Relaxed crystal structures

Rb3MnO4 (I-42m), relaxed in PBE:
{"group": "I-42m", "cell": {"a": 6.848, "c": 7.394}, "sites": [["Mn", "2a", 0, 0, 0], ["Rb", "2b", 0, 0, 0.5], ["Rb", "4d", 0, 0.5, 0.25], ["O", "8i", 0.1448, 0.1448, 0.1329]]}

Rb3MnO4 (Cmc21), relaxed in PBE:
{"group": "Cmc2_1", "cell": {"a": 9.293, "b": 7.97, "c": 9.085}, "sites": [["Mn", "4a", 0, 0.2613, 0], ["Rb", "4a", 0, 0.1729, 0.5293], ["Rb", "8b", 0.2905, 0.9712, 0.2733], ["O", "8b", 0.1519, 0.1828, 0.0801], ["O", "4a", 0, 0.4752, 1.0153], ["O", "4a", 0, 0.2057, 0.8184]]}

Rb3VO4 (Cmc21), no spin, relaxed in PBE:
{"group": "Cmc2_1", "cell": {"a": 9.206, "b": 8.147, "c": 9.157}, "sites": [["V", "4a", 0, 0.2599, 0], ["Rb", "4a", 0, 0.1853, 0.5297], ["Rb", "8b", 0.2865, 0.9693, 0.2724], ["O", "8b", 0.1555, 0.1867, 0.0837], ["O", "4a", 0, 0.4721, 1.0098], ["O", "4a", 0, 0.1977, 0.8193]]}

Rb3MnO4 (P21/m), relaxed in PBE:
{"group": "P2_1/m", "cell": {"a": 6.296, "b": 8.515, "c": 6.337, "beta": 100.15}, "sites": [["Rb", "2e", 0.1845, 0.25, 0.1433], ["Rb", "4f", 0.2911, 0.5087, 0.7046], ["Mn", "2e", 0.7095, 0.25, 0.7526], ["O", "2e", 0.5178, 0.25, 0.5232], ["O", "2e", 0.5739, 0.25, 0.9656], ["O", "4f", 0.1373, 0.5848, 0.2438]]}

Rb3CrO4 (P21/m), relaxed in PBE:
{"group": "P2_1/m", "cell": {"a": 6.332, "b": 8.491, "c": 6.361, "beta": 99.95}, "sites": [["Rb", "2e", 0.1888, 0.25, 0.1463], ["Rb", "4f", 0.2898, 0.5088, 0.7045], ["Cr", "2e", 0.7116, 0.25, 0.7528], ["O", "2e", 0.5214, 0.25, 0.5233], ["O", "2e", 0.577, 0.25, 0.967], ["O", "4f", 0.1356, 0.5837, 0.2452]]}

Rb3BiO4 (P2/c), relaxed in PBE:
{"group": "P2/c", "cell": {"a": 7.012, "b": 7.927, "c": 6.201, "beta": 108.47}, "sites": [["Bi", "2e", 0, 0.1113, 0.25], ["Rb", "2e", 0, 0.6147, 0.25], ["Rb", "2f", 0.5, 0.8911, 0.25], ["Rb", "2f", 0.5, 0.3725, 0.25], ["O", "4g", 0.1695, 0.0881, 0.9932], ["O", "4g", 0.2091, 0.2941, 0.4238]]}
